Relaxed surfaces of Ag (P63/mmc)

Miller indices refer to the conventional cell with roughly a = 2.9 Å, c = 4.8 Å. A slab's termination, or an adsorbate's site, needn't be the most stable one. Unless it was free, the lattice is the bulk crystal's, which may come from another functional.

A (0001) slab (Ag4), relaxed in RPBE:
4
Lattice="2.9736 0 0 -1.4868 2.5752 0 0 0 21.7336" pbc="T T F"
Ag 1.487 0.858 7.224
Ag 0 1.717 9.649
Ag 1.487 0.858 12.085
Ag 0 1.717 14.51

A (0001) slab with S added as an adsorbate (Ag28S), relaxed in RPBE with the first 14 atoms held:
29
Lattice="-1.4868 7.7257 0 -7.4341 2.5752 0 0 0 21.7336" pbc="T T F"
Ag -1.487 0.858 5.974
Ag -5.947 3.434 5.974
Ag -2.974 3.434 5.974
Ag -7.434 6.009 5.974
Ag -4.46 6.009 5.974
Ag -1.487 6.009 5.974
Ag -5.947 8.584 5.974
Ag -2.974 1.717 8.399
Ag -7.434 4.292 8.399
Ag -4.46 4.292 8.399
Ag -1.487 4.292 8.399
Ag -5.947 6.867 8.399
Ag -2.974 6.867 8.399
Ag -7.434 9.443 8.399
Ag -1.477 0.844 10.826
Ag -5.964 3.432 10.826
Ag -2.974 3.434 10.825
Ag -7.441 5.981 10.846
Ag -4.432 6.017 10.846
Ag -1.479 6.024 10.826
Ag -5.968 8.605 10.846
Ag -2.962 1.727 13.232
Ag -4.457 4.276 13.232
Ag -1.502 4.297 13.232
Ag -5.947 6.867 13.213
Ag -7.438 4.391 13.318
Ag -3.058 6.815 13.318
Ag -7.346 9.396 13.318
S 0 0 14.985

A (0001) slab with S added as an adsorbate (Ag28S), relaxed in RPBE with the first 14 atoms held:
29
Lattice="-1.4868 7.7257 0 -7.4341 2.5752 0 0 0 21.7336" pbc="T T F"
Ag -1.487 0.858 5.974
Ag -5.947 3.434 5.974
Ag -2.974 3.434 5.974
Ag -7.434 6.009 5.974
Ag -4.46 6.009 5.974
Ag -1.487 6.009 5.974
Ag -5.947 8.584 5.974
Ag -2.974 1.717 8.399
Ag -7.434 4.292 8.399
Ag -4.46 4.292 8.399
Ag -1.487 4.292 8.399
Ag -5.947 6.867 8.399
Ag -2.974 6.867 8.399
Ag -7.434 9.443 8.399
Ag -1.487 0.858 10.845
Ag -5.972 3.447 10.83
Ag -2.972 3.406 10.83
Ag -7.413 5.992 10.837
Ag -4.437 6.024 10.83
Ag -1.512 5.999 10.837
Ag -5.943 8.611 10.837
Ag -4.46 4.292 13.199
Ag -1.477 4.298 13.239
Ag -5.957 6.873 13.239
Ag -7.434 9.431 13.239
Ag -3.047 1.755 13.339
Ag -7.364 4.336 13.339
Ag -2.97 6.784 13.339
S -1.487 0.858 15.031

A (0001) slab (Ag6), relaxed in r2SCAN:
6
Lattice="2.8977 0 0 -1.4489 2.5095 0 0 0 26.3089" pbc="T T F"
Ag 1.449 0.837 7.228
Ag 0 1.673 9.585
Ag 1.449 0.837 11.962
Ag 0 1.673 14.347
Ag 1.449 0.837 16.724
Ag 0 1.673 19.081

A (10-10) slab (Ag12), relaxed in r2SCAN:
12
Lattice="2.8977 0 0 0 4.7636 0 0 0 27.7841" pbc="T T F"
Ag 1.449 3.573 7.274
Ag 0 1.191 7.966
Ag 0 3.573 9.71
Ag 1.449 1.191 10.536
Ag 1.449 3.573 12.205
Ag 0 1.191 13.065
Ag 0 3.573 14.72
Ag 1.449 1.191 15.579
Ag 1.449 3.573 17.248
Ag 0 1.191 18.074
Ag 0 3.573 19.818
Ag 1.449 1.191 20.51

A (10-11) slab (Ag14), relaxed in r2SCAN:
14
Lattice="2.8977 0 0 1.4489 5.3842 0 0 0 28.0916" pbc="T T F"
Ag 2.895 2.386 7.267
Ag 1.443 4.876 7.563
Ag 1.445 1.181 9.411
Ag 2.894 3.703 9.802
Ag 2.895 0.038 11.643
Ag 1.448 2.531 12
Ag 2.896 4.253 13.863
Ag 2.899 1.373 14.228
Ag 1.45 3.094 16.092
Ag 1.452 0.204 16.449
Ag 2.901 1.923 18.29
Ag 1.453 4.444 18.681
Ag 1.455 0.75 20.528
Ag 2.901 3.239 20.824

A (20-21) slab (Ag26), relaxed in r2SCAN:
26
Lattice="2.8977 0 0 1.4489 9.8521 0 0 0 29.1626" pbc="T T F"
Ag 1.449 0.925 7.318
Ag 1.449 8.304 7.487
Ag 1.449 5.567 8.401
Ag 2.898 3.07 8.559
Ag 2.898 0.321 9.68
Ag 2.898 7.615 9.843
Ag 2.898 4.896 10.819
Ag 1.449 2.401 11.046
Ag 2.898 9.507 12.056
Ag 1.449 6.985 12.262
Ag 1.449 4.27 13.252
Ag 2.898 1.749 13.479
Ag 1.449 8.876 14.478
Ag 2.898 6.354 14.685
Ag 2.898 3.628 15.684
Ag 1.449 1.108 15.91
Ag 2.898 8.245 16.901
Ag 1.449 5.723 17.106
Ag 1.449 2.976 18.117
Ag 2.898 0.482 18.344
Ag 1.449 7.614 19.319
Ag 2.898 5.056 19.482
Ag 2.898 2.308 20.603
Ag 2.898 9.663 20.762
Ag 2.898 6.926 21.675
Ag 1.449 4.452 21.845
